Relaxed structures from a DFT study of an adlayer of CH3 on Co/Si-terminated CoSi(100)

They can include metastable forms and reference structures, such as a clean host or a free molecule. Learned potentials proposed many of the starting structures, and made any amorphous part.

A slab (C6Co48H18Si48), relaxed in rev-vdW-DF2 with the first 48 atoms held:
120
Lattice="12.4992 0 0 -3.1248 9.3744 0 0 0 25" pbc="T T F"
Co 0 2.219 6
Co 6.25 2.219 6
Co 3.125 5.344 6
Co 9.374 5.344 6
Co 0 8.469 6
Co 6.25 8.469 6
Si 0.983 0 6.055
Si 7.232 0 6.055
Si 4.107 3.125 6.055
Si 10.357 3.125 6.055
Si 0.983 6.25 6.055
Si 7.232 6.25 6.055
Si 4.687 0.58 6.874
Si 10.937 0.58 6.874
Co 2.468 1.562 6.929
Co 8.718 1.562 6.929
Si 1.562 3.704 6.874
Si 7.812 3.704 6.874
Co -0.657 4.687 6.929
Co 5.593 4.687 6.929
Si -1.562 6.829 6.874
Si 4.687 6.829 6.874
Co 2.468 7.812 6.929
Co 8.718 7.812 6.929
Co 4.687 2.468 8.21
Co 10.937 2.468 8.21
Co 1.562 5.593 8.21
Co 7.812 5.593 8.21
Co -1.562 8.718 8.21
Co 4.687 8.718 8.21
Si 0.58 1.562 8.264
Si 6.829 1.562 8.264
Si 3.704 4.687 8.264
Si 9.954 4.687 8.264
Si 0.58 7.812 8.264
Si 6.829 7.812 8.264
Co 5.344 0 9.139
Co 11.594 0 9.139
Si 3.125 0.983 9.084
Si 9.374 0.983 9.084
Co 2.219 3.125 9.139
Co 8.469 3.125 9.139
Si 0 4.107 9.084
Si 6.25 4.107 9.084
Co -0.906 6.25 9.139
Co 5.344 6.25 9.139
Si 3.125 7.232 9.084
Si 9.374 7.232 9.084
Co 0.019 2.227 10.414
Co 6.269 2.227 10.414
Co 3.144 5.352 10.414
Co 9.394 5.352 10.414
Co 0.019 8.477 10.414
Co 6.269 8.477 10.414
Si 4.109 3.121 10.485
Si 10.359 3.121 10.485
Si 0.985 6.246 10.485
Si 7.234 6.246 10.485
Si -2.14 9.371 10.485
Si 4.109 9.371 10.485
Si 4.708 0.555 11.319
Si 10.958 0.555 11.319
Co 2.487 1.522 11.348
Co 8.737 1.521 11.348
Si 1.583 3.68 11.319
Si 7.833 3.68 11.319
Co -0.637 4.646 11.349
Co 5.612 4.646 11.348
Si -1.542 6.805 11.32
Si 4.708 6.805 11.319
Co 2.487 7.771 11.348
Co 8.737 7.771 11.348
Co 4.719 2.483 12.562
Co 10.968 2.483 12.562
Co 1.594 5.608 12.562
Co 7.844 5.608 12.562
Co -1.531 8.733 12.562
Co 4.719 8.733 12.562
Si 0.567 1.561 12.791
Si 6.817 1.561 12.79
Si 3.692 4.686 12.79
Si 9.941 4.685 12.79
Si 0.567 7.81 12.79
Si 6.817 7.811 12.79
Co 2.236 3.058 13.421
Co 8.486 3.058 13.421
Co -0.889 6.183 13.422
Co 5.361 6.183 13.421
Co 2.236 9.308 13.421
Co 8.486 9.308 13.421
Si 3.256 0.929 13.584
Si 9.505 0.928 13.584
Si 0.131 4.053 13.584
Si 6.38 4.054 13.584
Si 3.256 7.178 13.584
Si 9.505 7.178 13.584
H 2.208 2.739 15.218
H 8.452 2.734 15.217
H -0.924 5.859 15.217
H 5.331 5.863 15.217
H 2.201 8.983 15.217
H 8.456 8.988 15.217
C 2.626 1.662 15.26
C 8.869 1.657 15.259
C -0.505 4.782 15.259
C 5.749 4.786 15.26
C 2.619 7.906 15.259
C 8.874 7.911 15.26
H 1.814 1.076 15.715
H 8.055 1.07 15.707
H -1.318 4.194 15.709
H 4.937 4.2 15.713
H 1.805 7.319 15.707
H 8.062 7.324 15.713
H 3.485 1.742 15.943
H 9.725 1.734 15.947
H 0.35 4.861 15.947
H 6.607 4.865 15.944
H 3.474 7.983 15.947
H 9.733 7.989 15.943

A slab (C6Co48H18Si48), relaxed in rev-vdW-DF2 with the first 48 atoms held:
120
Lattice="12.4992 0 0 -3.1248 9.3744 0 0 0 25" pbc="T T F"
Co 0 2.219 6
Co 6.25 2.219 6
Co 3.125 5.344 6
Co 9.374 5.344 6
Co 0 8.469 6
Co 6.25 8.469 6
Si 0.983 0 6.055
Si 7.232 0 6.055
Si 4.107 3.125 6.055
Si 10.357 3.125 6.055
Si 0.983 6.25 6.055
Si 7.232 6.25 6.055
Si 4.687 0.58 6.874
Si 10.937 0.58 6.874
Co 2.468 1.562 6.929
Co 8.718 1.562 6.929
Si 1.562 3.704 6.874
Si 7.812 3.704 6.874
Co -0.657 4.687 6.929
Co 5.593 4.687 6.929
Si -1.562 6.829 6.874
Si 4.687 6.829 6.874
Co 2.468 7.812 6.929
Co 8.718 7.812 6.929
Co 4.687 2.468 8.21
Co 10.937 2.468 8.21
Co 1.562 5.593 8.21
Co 7.812 5.593 8.21
Co -1.562 8.718 8.21
Co 4.687 8.718 8.21
Si 0.58 1.562 8.264
Si 6.829 1.562 8.264
Si 3.704 4.687 8.264
Si 9.954 4.687 8.264
Si 0.58 7.812 8.264
Si 6.829 7.812 8.264
Co 5.344 0 9.139
Co 11.594 0 9.139
Si 3.125 0.983 9.084
Si 9.374 0.983 9.084
Co 2.219 3.125 9.139
Co 8.469 3.125 9.139
Si 0 4.107 9.084
Si 6.25 4.107 9.084
Co -0.906 6.25 9.139
Co 5.344 6.25 9.139
Si 3.125 7.232 9.084
Si 9.374 7.232 9.084
Co 0.016 2.224 10.417
Co 6.263 2.23 10.413
Co 9.39 5.347 10.421
Co 3.147 5.354 10.411
Co 0.019 8.472 10.414
Co 6.269 8.476 10.414
Si 4.104 3.127 10.49
Si 10.36 3.121 10.487
Si 0.987 6.237 10.492
Si 7.237 6.247 10.484
Si -2.141 9.369 10.483
Si 4.109 9.371 10.477
Si 4.704 0.554 11.312
Si 10.955 0.554 11.32
Co 8.73 1.528 11.349
Si 1.588 3.681 11.319
Si 7.825 3.686 11.322
Co 5.596 4.683 11.321
Si -1.542 6.801 11.319
Si 4.703 6.802 11.322
Co 2.488 1.519 11.351
Co -0.629 4.645 11.351
Co 2.488 7.761 11.355
Co 8.736 7.769 11.351
Co 4.716 8.711 12.546
Co 4.713 2.486 12.575
Co 10.954 2.482 12.57
Co 1.621 5.597 12.577
Co 7.845 5.617 12.582
Co -1.536 8.728 12.559
Si 6.82 1.539 12.771
Si 0.555 1.552 12.783
Si 9.945 4.673 12.786
Si 0.564 7.802 12.782
Si 6.812 7.795 12.782
Si 3.73 4.675 12.896
Co 2.226 3.05 13.412
Co -0.889 6.178 13.422
Co 2.232 9.309 13.406
Co 8.474 9.301 13.427
Co 8.444 3.066 13.45
Si 6.338 4.048 13.464
Co 5.394 6.127 13.544
Si 3.248 0.919 13.582
Si 9.489 0.919 13.578
Si 0.132 4.051 13.588
Si 3.269 7.175 13.594
Si 9.508 7.181 13.591
H 2.225 2.736 15.211
H -0.919 5.864 15.218
C 2.591 7.91 15.242
H 2.162 8.981 15.187
H 8.461 9.002 15.218
C 8.846 1.633 15.258
C 2.633 1.655 15.259
H 8.409 2.699 15.251
C -0.498 4.788 15.261
C 8.905 7.934 15.263
C 5.486 6.351 15.527
H 8.045 1.021 15.698
H 1.819 1.078 15.719
H -1.31 4.202 15.715
H 1.768 7.317 15.666
H 8.119 7.345 15.753
H 5.516 7.424 15.778
H 3.494 1.738 15.94
H 9.704 1.705 15.943
H 0.359 4.87 15.945
H 6.412 5.878 15.89
H 9.781 8.042 15.919
H 4.636 5.882 16.046
H 3.417 8 15.96

A slab (C6Co48H18Si48), relaxed in rev-vdW-DF2 with the first 48 atoms held:
120
Lattice="12.4992 0 0 -3.1248 9.3744 0 0 0 25" pbc="T T F"
Co 0 2.219 6
Co 6.25 2.219 6
Co 3.125 5.344 6
Co 9.374 5.344 6
Co 0 8.469 6
Co 6.25 8.469 6
Si 0.983 0 6.055
Si 7.232 0 6.055
Si 4.107 3.125 6.055
Si 10.357 3.125 6.055
Si 0.983 6.25 6.055
Si 7.232 6.25 6.055
Si 4.687 0.58 6.874
Si 10.937 0.58 6.874
Co 2.468 1.562 6.929
Co 8.718 1.562 6.929
Si 1.562 3.704 6.874
Si 7.812 3.704 6.874
Co -0.657 4.687 6.929
Co 5.593 4.687 6.929
Si -1.562 6.829 6.874
Si 4.687 6.829 6.874
Co 2.468 7.812 6.929
Co 8.718 7.812 6.929
Co 4.687 2.468 8.21
Co 10.937 2.468 8.21
Co 1.562 5.593 8.21
Co 7.812 5.593 8.21
Co -1.562 8.718 8.21
Co 4.687 8.718 8.21
Si 0.58 1.562 8.264
Si 6.829 1.562 8.264
Si 3.704 4.687 8.264
Si 9.954 4.687 8.264
Si 0.58 7.812 8.264
Si 6.829 7.812 8.264
Co 5.344 0 9.139
Co 11.594 0 9.139
Si 3.125 0.983 9.084
Si 9.374 0.983 9.084
Co 2.219 3.125 9.139
Co 8.469 3.125 9.139
Si 0 4.107 9.084
Si 6.25 4.107 9.084
Co -0.906 6.25 9.139
Co 5.344 6.25 9.139
Si 3.125 7.232 9.084
Si 9.374 7.232 9.084
Co 0.014 2.228 10.418
Co 6.268 2.224 10.414
Co 3.143 5.351 10.414
Co 9.394 5.352 10.415
Co 0.021 8.479 10.413
Co 6.268 8.478 10.411
Si 4.108 3.119 10.486
Si 10.356 3.114 10.5
Si 0.984 6.243 10.484
Si 7.233 6.251 10.486
Si -2.142 9.373 10.484
Si 4.107 9.373 10.484
Si 4.712 0.556 11.321
Si 10.949 0.559 11.327
Co 2.488 1.523 11.347
Si 1.582 3.68 11.32
Si 7.822 3.69 11.291
Co 5.611 4.646 11.344
Si -1.537 6.806 11.317
Si 4.707 6.802 11.315
Co 2.482 7.771 11.347
Co 8.738 7.771 11.344
Co 8.736 1.511 11.354
Co -0.637 4.644 11.351
Co 4.707 8.72 12.547
Co 4.721 2.481 12.562
Co 10.961 2.48 12.592
Co 1.595 5.607 12.562
Co 7.849 5.619 12.562
Co -1.525 8.735 12.556
Si 0.57 1.567 12.784
Si 6.829 1.558 12.819
Si 3.693 4.686 12.793
Si 9.956 4.708 12.8
Si 0.57 7.812 12.788
Si 6.811 7.842 12.786
Co 8.485 3.095 13.334
Co 2.237 3.06 13.424
Co -0.881 6.188 13.423
Co 5.369 6.188 13.417
Co 2.236 9.307 13.426
Co 8.507 9.309 13.407
Si 3.255 0.929 13.583
Si 0.128 4.055 13.596
Si 6.382 4.053 13.564
Si 3.255 7.174 13.585
Si 9.512 7.185 13.579
Si 9.512 0.948 13.675
H 2.198 2.732 15.218
C 5.767 4.785 15.246
H -0.912 5.875 15.222
H 5.358 5.867 15.209
H 2.202 8.986 15.218
H 8.478 9 15.205
C 2.616 1.655 15.257
C -0.489 4.8 15.27
C 2.618 7.908 15.258
C 8.873 7.916 15.251
C 8.994 0.89 15.53
H 1.802 1.067 15.703
H 8.003 1.331 15.717
H -1.299 4.213 15.728
H 4.954 4.202 15.701
H 1.803 7.321 15.705
H 8.048 7.342 15.697
H 3.47 1.731 15.947
H 6.629 4.856 15.926
H 3.472 7.987 15.947
H 9.726 7.98 15.943
H 5.839 9.21 15.854
H 0.37 4.886 15.952
H 9.745 1.424 16.133

A slab (C6Co48H18Si48), relaxed in rev-vdW-DF2 with the first 48 atoms held:
120
Lattice="12.4992 0 0 -3.1248 9.3744 0 0 0 25" pbc="T T F"
Co 0 2.219 6
Co 6.25 2.219 6
Co 3.125 5.344 6
Co 9.374 5.344 6
Co 0 8.469 6
Co 6.25 8.469 6
Si 0.983 0 6.055
Si 7.232 0 6.055
Si 4.107 3.125 6.055
Si 10.357 3.125 6.055
Si 0.983 6.25 6.055
Si 7.232 6.25 6.055
Si 4.687 0.58 6.874
Si 10.937 0.58 6.874
Co 2.468 1.562 6.929
Co 8.718 1.562 6.929
Si 1.562 3.704 6.874
Si 7.812 3.704 6.874
Co -0.657 4.687 6.929
Co 5.593 4.687 6.929
Si -1.562 6.829 6.874
Si 4.687 6.829 6.874
Co 2.468 7.812 6.929
Co 8.718 7.812 6.929
Co 4.687 2.468 8.21
Co 10.937 2.468 8.21
Co 1.562 5.593 8.21
Co 7.812 5.593 8.21
Co -1.562 8.718 8.21
Co 4.687 8.718 8.21
Si 0.58 1.562 8.264
Si 6.829 1.562 8.264
Si 3.704 4.687 8.264
Si 9.954 4.687 8.264
Si 0.58 7.812 8.264
Si 6.829 7.812 8.264
Co 5.344 0 9.139
Co 11.594 0 9.139
Si 3.125 0.983 9.084
Si 9.374 0.983 9.084
Co 2.219 3.125 9.139
Co 8.469 3.125 9.139
Si 0 4.107 9.084
Si 6.25 4.107 9.084
Co -0.906 6.25 9.139
Co 5.344 6.25 9.139
Si 3.125 7.232 9.084
Si 9.374 7.232 9.084
Co 0.017 2.221 10.415
Co 6.268 2.225 10.411
Co 9.39 5.347 10.425
Co 3.138 5.356 10.406
Co 0.023 8.477 10.411
Co 6.266 8.474 10.419
Si 4.105 3.119 10.475
Si 10.361 3.122 10.484
Si 0.981 6.25 10.501
Si 7.239 6.252 10.48
Si -2.138 9.361 10.492
Si 4.11 9.368 10.481
Si 4.702 0.55 11.316
Si 10.954 0.553 11.318
Co 8.73 1.526 11.347
Si 1.578 3.684 11.312
Si 7.828 3.686 11.321
Co 5.597 4.674 11.31
Si -1.535 6.805 11.321
Si 4.681 6.803 11.332
Co 2.473 7.796 11.337
Co 2.488 1.51 11.356
Co -0.628 4.647 11.353
Co 8.74 7.77 11.354
Co 4.716 2.465 12.552
Co 10.955 2.482 12.563
Co 1.617 5.615 12.588
Co 7.833 5.621 12.583
Co -1.505 8.717 12.574
Co 4.715 8.709 12.566
Si 6.826 1.522 12.765
Si 0.558 1.554 12.777
Si 3.71 4.643 12.782
Si 9.934 4.672 12.778
Si 6.814 7.799 12.796
Si 0.609 7.795 12.91
Co 2.225 3.055 13.402
Co -0.901 6.175 13.423
Co 8.482 9.307 13.421
Co 8.441 3.059 13.453
Si 6.336 4.034 13.458
Co 5.357 6.12 13.481
Co 2.271 9.275 13.512
Si 3.266 0.915 13.589
Si 9.492 0.921 13.577
Si 0.131 4.05 13.583
Si 3.22 7.186 13.607
Si 9.507 7.185 13.591
C 2.572 1.64 15.234
H 2.162 2.72 15.179
H -0.911 5.862 15.214
H 5.135 6.075 15.223
C 4.076 6.551 15.243
H 8.449 8.998 15.216
C 8.914 1.68 15.263
H 8.456 2.737 15.255
C -0.499 4.782 15.257
C 8.883 7.927 15.263
C 5.504 0.213 15.484
H 1.733 1.054 15.637
H 5.448 1.289 15.707
H -1.312 4.2 15.712
H 3.458 5.775 15.716
H 8.083 7.331 15.725
H 8.153 1.073 15.77
H 3.349 9.215 15.845
H 9.81 1.785 15.892
H 0.358 4.864 15.943
H 4.208 7.416 15.908
H 9.744 8.023 15.941
H 3.382 1.717 15.971
H 1.586 9.062 16.04

A slab (C8Co48H24Si48), relaxed in rev-vdW-DF2 with the first 48 atoms held:
128
Lattice="12.4992 0 0 -3.1248 9.3744 0 0 0 25" pbc="T T F"
Co 0 2.219 6
Co 6.25 2.219 6
Co 3.125 5.344 6
Co 9.374 5.344 6
Co 0 8.469 6
Co 6.25 8.469 6
Si 0.983 0 6.055
Si 7.232 0 6.055
Si 4.107 3.125 6.055
Si 10.357 3.125 6.055
Si 0.983 6.25 6.055
Si 7.232 6.25 6.055
Si 4.687 0.58 6.874
Si 10.937 0.58 6.874
Co 2.468 1.562 6.929
Co 8.718 1.562 6.929
Si 1.562 3.704 6.874
Si 7.812 3.704 6.874
Co -0.657 4.687 6.929
Co 5.593 4.687 6.929
Si -1.562 6.829 6.874
Si 4.687 6.829 6.874
Co 2.468 7.812 6.929
Co 8.718 7.812 6.929
Co 4.687 2.468 8.21
Co 10.937 2.468 8.21
Co 1.562 5.593 8.21
Co 7.812 5.593 8.21
Co -1.562 8.718 8.21
Co 4.687 8.718 8.21
Si 0.58 1.562 8.264
Si 6.829 1.562 8.264
Si 3.704 4.687 8.264
Si 9.954 4.687 8.264
Si 0.58 7.812 8.264
Si 6.829 7.812 8.264
Co 5.344 0 9.139
Co 11.594 0 9.139
Si 3.125 0.983 9.084
Si 9.374 0.983 9.084
Co 2.219 3.125 9.139
Co 8.469 3.125 9.139
Si 0 4.107 9.084
Si 6.25 4.107 9.084
Co -0.906 6.25 9.139
Co 5.344 6.25 9.139
Si 3.125 7.232 9.084
Si 9.374 7.232 9.084
Co 0.015 2.224 10.425
Co 6.265 2.224 10.425
Co 3.144 5.341 10.411
Co 9.394 5.341 10.411
Co 0.02 8.497 10.409
Co 6.27 8.497 10.409
Si 0.982 0.015 10.483
Si 7.231 0.015 10.483
Si 4.106 3.097 10.514
Si 10.356 3.097 10.514
Si 0.984 6.247 10.466
Si 7.233 6.247 10.466
Si 4.705 0.561 11.34
Si 10.954 0.561 11.34
Si 1.576 3.68 11.313
Si 7.825 3.681 11.313
Co -0.634 4.626 11.348
Co 5.615 4.626 11.348
Si -1.539 6.797 11.296
Si 4.711 6.797 11.296
Co 2.477 7.772 11.327
Co 8.726 7.772 11.327
Co 2.487 1.538 11.39
Co 8.736 1.538 11.39
Co 1.589 5.607 12.529
Co 7.839 5.607 12.529
Co -1.548 8.704 12.526
Co 4.702 8.704 12.525
Co 4.731 2.461 12.631
Co 10.981 2.461 12.631
Si 3.705 4.684 12.764
Si 9.955 4.684 12.764
Si 0.56 7.834 12.76
Si 6.809 7.834 12.76
Si 0.612 1.55 12.858
Si 6.861 1.55 12.858
Co -0.884 6.175 13.394
Co 5.365 6.175 13.394
Co 2.268 9.291 13.409
Co 8.517 9.291 13.409
Co 2.284 3.079 13.482
Co 8.534 3.079 13.482
Si 0.143 4.055 13.595
Si 6.393 4.055 13.595
Si 3.248 7.152 13.552
Si 9.498 7.152 13.553
Si 3.256 0.907 13.741
Si 9.506 0.908 13.74
C -0.437 4.887 15.237
C 5.812 4.887 15.237
H -0.914 5.941 15.162
H 5.335 5.942 15.162
C 2.622 7.882 15.23
C 8.872 7.882 15.23
H 2.268 8.979 15.206
H 8.518 8.978 15.206
C 2.501 3.552 15.408
C 8.75 3.553 15.408
C 2.743 0.432 15.535
C 8.992 0.433 15.535
H 2.515 4.637 15.591
H 8.763 4.639 15.59
H -0.303 8.715 15.65
H 5.948 8.715 15.649
H 1.782 7.328 15.67
H 8.031 7.327 15.669
H 1.71 0.74 15.754
H 7.96 0.739 15.754
H 3.448 3.121 15.763
H 9.698 3.124 15.764
H -1.204 4.309 15.767
H 5.046 4.309 15.768
H 0.437 5.044 15.88
H 6.686 5.045 15.88
H 3.477 7.91 15.923
H 9.726 7.909 15.923
H 1.682 3.103 15.992
H 7.931 3.104 15.992
H 3.417 0.92 16.258
H 9.665 0.921 16.258

A slab (C8Co48H24Si48), relaxed in rev-vdW-DF2 with the first 48 atoms held:
128
Lattice="12.4992 0 0 -3.1248 9.3744 0 0 0 25" pbc="T T F"
Co 0 2.219 6
Co 6.25 2.219 6
Co 3.125 5.344 6
Co 9.374 5.344 6
Co 0 8.469 6
Co 6.25 8.469 6
Si 0.983 0 6.055
Si 7.232 0 6.055
Si 4.107 3.125 6.055
Si 10.357 3.125 6.055
Si 0.983 6.25 6.055
Si 7.232 6.25 6.055
Si 4.687 0.58 6.874
Si 10.937 0.58 6.874
Co 2.468 1.562 6.929
Co 8.718 1.562 6.929
Si 1.562 3.704 6.874
Si 7.812 3.704 6.874
Co -0.657 4.687 6.929
Co 5.593 4.687 6.929
Si -1.562 6.829 6.874
Si 4.687 6.829 6.874
Co 2.468 7.812 6.929
Co 8.718 7.812 6.929
Co 4.687 2.468 8.21
Co 10.937 2.468 8.21
Co 1.562 5.593 8.21
Co 7.812 5.593 8.21
Co -1.562 8.718 8.21
Co 4.687 8.718 8.21
Si 0.58 1.562 8.264
Si 6.829 1.562 8.264
Si 3.704 4.687 8.264
Si 9.954 4.687 8.264
Si 0.58 7.812 8.264
Si 6.829 7.812 8.264
Co 5.344 0 9.139
Co 11.594 0 9.139
Si 3.125 0.983 9.084
Si 9.374 0.983 9.084
Co 2.219 3.125 9.139
Co 8.469 3.125 9.139
Si 0 4.107 9.084
Si 6.25 4.107 9.084
Co -0.906 6.25 9.139
Co 5.344 6.25 9.139
Si 3.125 7.232 9.084
Si 9.374 7.232 9.084
Co 0.007 2.218 10.418
Co 6.275 2.221 10.416
Co 9.396 5.348 10.411
Co 3.144 5.365 10.407
Co 0.029 8.478 10.414
Co 6.254 8.491 10.418
Si 4.11 3.12 10.475
Si 10.353 3.098 10.507
Si 0.983 6.256 10.48
Si 7.232 6.255 10.471
Si -2.139 9.365 10.484
Si 4.1 9.368 10.514
Si 4.71 0.564 11.317
Si 10.942 0.553 11.337
Co 2.494 1.512 11.344
Si 1.576 3.671 11.304
Si 7.833 3.682 11.306
Co -0.647 4.631 11.342
Co 5.614 4.642 11.329
Si -1.526 6.799 11.313
Si 4.693 6.809 11.324
Co 8.744 7.764 11.333
Co 8.732 1.528 11.378
Co 2.47 7.791 11.383
Co 4.736 2.486 12.544
Co 1.575 5.58 12.528
Co 7.845 5.606 12.53
Co 10.953 2.46 12.619
Co -1.501 8.717 12.554
Co 4.686 8.7 12.604
Si 0.572 1.558 12.775
Si 6.87 1.55 12.842
Si 3.687 4.711 12.761
Si 9.953 4.677 12.769
Si 0.602 7.795 12.846
Si 6.815 7.845 12.777
Co 2.244 3.062 13.396
Co -0.88 6.161 13.419
Co 5.397 6.176 13.385
Co 8.537 9.283 13.394
Co 8.522 3.066 13.479
Co 2.26 9.336 13.489
Si 3.258 0.932 13.574
Si 0.123 4.033 13.586
Si 6.387 4.04 13.562
Si 9.512 7.151 13.561
Si 3.254 7.154 13.723
Si 9.512 0.906 13.768
C 2.548 1.671 15.214
H 2.134 2.752 15.161
C 5.713 4.789 15.208
H -0.855 5.914 15.204
H 5.338 5.879 15.16
C 8.922 7.894 15.243
H 8.57 8.988 15.204
C -0.423 4.84 15.256
C 5.517 0.458 15.414
C 8.699 3.552 15.406
C 2.762 6.721 15.533
C 9.184 0.48 15.614
H 1.705 1.087 15.611
H 5.492 1.544 15.595
H 4.863 4.228 15.621
H 8.683 4.639 15.579
H 2.85 5.633 15.678
H 8.092 7.347 15.711
H 6.043 8.76 15.73
H 6.474 0.061 15.774
H 9.653 3.147 15.772
H -1.199 4.276 15.786
H 1.731 7.029 15.757
H 6.532 4.842 15.938
H 0.472 4.955 15.882
H 9.794 7.927 15.913
H 8.237 0.894 15.977
H 3.351 1.748 15.957
H 7.887 3.086 15.986
H 1.581 9.356 15.987
H 9.998 0.896 16.23
H 3.441 7.234 16.233

A slab (C8Co48H24Si48), relaxed in rev-vdW-DF2 with the first 48 atoms held:
128
Lattice="12.4992 0 0 -3.1248 9.3744 0 0 0 25" pbc="T T F"
Co 0 2.219 6
Co 6.25 2.219 6
Co 3.125 5.344 6
Co 9.374 5.344 6
Co 0 8.469 6
Co 6.25 8.469 6
Si 0.983 0 6.055
Si 7.232 0 6.055
Si 4.107 3.125 6.055
Si 10.357 3.125 6.055
Si 0.983 6.25 6.055
Si 7.232 6.25 6.055
Si 4.687 0.58 6.874
Si 10.937 0.58 6.874
Co 2.468 1.562 6.929
Co 8.718 1.562 6.929
Si 1.562 3.704 6.874
Si 7.812 3.704 6.874
Co -0.657 4.687 6.929
Co 5.593 4.687 6.929
Si -1.562 6.829 6.874
Si 4.687 6.829 6.874
Co 2.468 7.812 6.929
Co 8.718 7.812 6.929
Co 4.687 2.468 8.21
Co 10.937 2.468 8.21
Co 1.562 5.593 8.21
Co 7.812 5.593 8.21
Co -1.562 8.718 8.21
Co 4.687 8.718 8.21
Si 0.58 1.562 8.264
Si 6.829 1.562 8.264
Si 3.704 4.687 8.264
Si 9.954 4.687 8.264
Si 0.58 7.812 8.264
Si 6.829 7.812 8.264
Co 5.344 0 9.139
Co 11.594 0 9.139
Si 3.125 0.983 9.084
Si 9.374 0.983 9.084
Co 2.219 3.125 9.139
Co 8.469 3.125 9.139
Si 0 4.107 9.084
Si 6.25 4.107 9.084
Co -0.906 6.25 9.139
Co 5.344 6.25 9.139
Si 3.125 7.232 9.084
Si 9.374 7.232 9.084
Co 0.022 2.22 10.413
Co 6.265 2.217 10.416
Co 3.148 5.36 10.406
Co 9.395 5.371 10.409
Co 0.008 8.476 10.41
Co 6.268 8.474 10.425
Si 4.109 3.119 10.473
Si 10.358 3.118 10.475
Si 0.985 6.253 10.476
Si 7.232 6.262 10.483
Si -2.147 9.358 10.519
Si 4.109 9.354 10.503
Si 4.681 0.557 11.32
Si 10.957 0.563 11.314
Co 2.479 1.536 11.323
Si 1.586 3.674 11.303
Si 7.832 3.667 11.303
Co -0.643 4.638 11.333
Co 5.599 4.643 11.33
Si -1.547 6.813 11.329
Si 4.701 6.806 11.336
Co 8.741 1.502 11.354
Co 2.488 7.776 11.355
Co 8.737 7.791 11.403
Co 10.98 2.477 12.544
Co 1.589 5.567 12.528
Co 7.829 5.576 12.522
Co 4.712 2.486 12.554
Co -1.518 8.723 12.632
Co 4.719 8.714 12.611
Si 0.622 1.558 12.847
Si 6.821 1.556 12.788
Si 3.69 4.691 12.781
Si 9.935 4.707 12.759
Si 0.604 7.767 12.786
Si 6.843 7.804 12.831
Co 8.5 3.053 13.397
Co -0.86 6.167 13.394
Co 5.395 6.164 13.404
Co 2.236 9.299 13.41
Co 2.268 3.006 13.5
Co 8.533 9.347 13.48
Si 3.22 0.93 13.599
Si 9.505 0.922 13.591
Si 0.14 4.025 13.57
Si 6.376 4.029 13.564
Si 3.256 7.162 13.73
Si 9.527 7.161 13.718
C 4.122 0.353 15.225
C 8.856 1.687 15.242
H 8.44 2.764 15.183
C -0.569 4.75 15.21
C 5.811 4.805 15.241
H -0.925 5.849 15.165
H 5.452 5.901 15.2
H 2.085 9.353 15.171
C 11.966 0.57 15.36
H 11.828 1.646 15.54
C 2.336 3.177 15.489
C 8.994 6.775 15.526
H 11.061 4.195 15.59
C 2.841 6.877 15.588
H 0.487 0.291 15.665
H 8.029 1.104 15.672
H 4.994 4.265 15.735
H 9.096 5.693 15.704
H 7.954 7.07 15.72
H 0.441 8.921 15.722
H 3.365 2.975 15.819
H 2.082 4.197 15.798
H 1.759 6.935 15.78
H 4.21 1.232 15.878
H 6.694 4.858 15.894
H 3.2 5.893 15.916
H 11.243 0.013 15.979
H 9.685 1.772 15.957
H 1.663 2.473 16.004
H 0.225 4.784 15.968
H 9.652 7.32 16.222
H 3.351 7.647 16.19
